Relaxed structures: In0.0625Ga0.9375P0.75Sb0.25/Al0.75Ga0.25As on GaAs(110)

Each layer is strained to the substrate's lattice, and an alloy is one quasirandom cell.

Bulk In0.0625Ga0.9375P0.75Sb0.25, strained in its (110) plane (15 Ga, 1 In, 12 P and 4 Sb atoms), relaxed in r2SCAN+rVV10:
32
Lattice="7.9917 0 0 0 11.302 0 0 0 7.9554" pbc="T T T"
Ga 3.864 0.022 0.811
Ga 7.99 5.566 0.835
P 1.976 4.204 0.93
P 6.016 4.2 0.924
Ga 3.999 5.539 0.858
P 2.052 9.846 0.91
Sb 5.936 9.836 0.948
In 0.118 0.16 0.993
Sb 3.978 1.429 2.986
Ga 6.097 2.95 2.997
Ga 1.898 2.975 3.02
Sb 0.026 7.042 2.992
Sb 3.974 7.013 3.011
Ga 2.02 8.691 2.99
P 0.018 1.546 3.112
Ga 5.981 8.586 3.182
Ga 0.009 0.048 5.021
P 1.99 4.223 5.037
P 6 4.226 5.03
P 1.978 9.926 5.036
Ga 0.022 5.538 5.106
Ga 3.973 5.51 5.096
P 6.017 9.929 5.091
Ga 3.991 11.226 5.119
Ga 6.007 8.29 6.841
P 0.014 1.534 6.856
P 3.969 1.454 6.922
Ga 2.001 2.816 6.923
Ga 5.984 2.794 6.937
P 0.023 7.011 6.925
P 3.978 6.992 6.921
Ga 1.99 8.407 6.929

A superlattice of the two layers (24 Al, 32 As, 38 Ga, 2 In, 24 P and 8 Sb atoms), relaxed in r2SCAN:
128
Lattice="7.9917 0 0 0 11.302 0 0 0 31.9473" pbc="T T T"
Ga 3.867 0.009 0.853
Ga 3.998 5.499 0.918
Ga 7.989 5.542 0.878
In 0.115 0.169 1.041
P 1.971 4.191 0.998
P 6.019 4.187 1.001
Sb 5.944 9.836 0.966
P 2.048 9.861 0.981
Sb 3.977 1.42 3.028
Sb 0.03 7.039 3.024
Sb 3.977 7.011 3.045
Ga 2.021 8.686 3.04
Ga 6.098 2.931 3.059
Ga 1.897 2.96 3.083
P 0.019 1.536 3.17
Ga 5.986 8.581 3.204
Ga 0.009 0.035 5.072
P 1.991 4.22 5.087
P 6.002 4.221 5.077
Ga 0.022 5.536 5.146
Ga 3.977 5.509 5.137
P 1.98 9.919 5.081
P 6.016 9.916 5.125
Ga 3.993 11.217 5.163
P 0.013 1.518 6.91
Ga 6.008 8.291 6.889
P 3.973 1.442 6.972
Ga 2.001 2.804 6.968
Ga 5.987 2.785 6.978
P 0.024 7.009 6.97
P 3.982 6.988 6.966
Ga 1.993 8.402 6.967
Ga 3.867 0.019 8.829
Ga -0.001 5.562 8.837
P 1.977 4.202 8.923
P 6.019 4.197 8.911
Ga 4.001 5.531 8.858
P 2.057 9.839 8.898
In 0.116 0.147 9.009
Sb 5.933 9.819 8.971
Sb 3.976 1.443 10.999
Ga 1.899 2.996 11.021
Ga 6.1 2.955 10.979
Sb 0.035 7.019 11.014
Sb 3.97 6.978 11.033
Ga 2.027 8.673 10.961
P 0.024 1.558 11.117
Ga 5.98 8.55 11.201
Ga 0.01 0.046 13.009
P 6.012 4.209 13.018
P 1.978 9.933 12.974
P 1.98 4.204 13.067
P 6.019 9.943 13.074
Ga 3.993 11.222 13.12
Ga 0.012 5.545 13.161
Ga 3.984 5.502 13.153
Ga 1.985 8.426 14.843
P 7.99 1.405 14.943
Ga 1.995 2.729 14.905
Ga 5.998 2.744 14.882
P 3.997 7.08 14.93
Ga 6.006 8.427 14.908
P 3.999 1.403 14.963
P 7.99 7.074 14.962
As 5.99 4.249 16.844
As 2 9.883 16.842
Al 3.997 0.013 16.871
Al 7.991 0.004 16.851
As 2.003 4.247 16.853
Al 0.002 5.673 16.868
Al 3.995 5.688 16.852
As 5.991 9.885 16.885
As 0.002 1.423 18.857
As 3.994 1.425 18.875
Al 1.999 2.846 18.866
Al 5.993 2.845 18.862
As 0 7.072 18.88
As 3.996 7.07 18.875
Al 2 8.486 18.868
Al 5.992 8.486 18.89
Ga 3.994 0.015 20.881
Al 7.991 0.022 20.87
As 1.997 4.243 20.878
As 5.994 4.243 20.878
Ga 0.002 5.664 20.881
Ga 3.993 5.662 20.878
As 1.993 9.9 20.873
As 5.997 9.903 20.881
As 0 1.427 22.874
As 3.994 1.427 22.884
Al 1.997 2.839 22.883
Al 5.993 2.839 22.888
As 3.998 7.068 22.883
As 7.988 7.069 22.884
Ga 1.998 8.484 22.881
Al 5.992 8.486 22.873
Al 3.995 0.001 24.874
Al 7.99 0.009 24.87
As 1.997 4.236 24.896
As 5.992 4.239 24.905
Al 0.001 5.654 24.884
Al 3.992 5.655 24.884
As 1.994 9.895 24.898
As 5.994 9.897 24.868
As 3.998 1.402 26.881
As 7.987 1.396 26.886
Al 1.996 2.806 26.892
Al 5.993 2.824 26.917
As 3.996 7.092 26.865
As 7.988 7.081 26.873
Al 1.994 8.491 26.916
Al 5.993 8.499 26.873
Ga 0.013 5.637 28.848
Ga 3.978 5.66 28.843
Al 0.003 0.001 28.904
Ga 3.987 0.005 28.899
As 2.008 4.236 28.873
As 5.979 4.249 28.921
As 5.992 9.88 28.895
As 1.996 9.874 28.958
As 0.011 1.546 30.794
Al 5.992 8.334 30.8
As 3.968 1.47 30.864
Al 2.001 2.91 30.932
As 0.031 7 30.865
As 3.969 6.976 30.893
Al 5.979 2.871 30.966
Ga 2.003 8.461 30.992
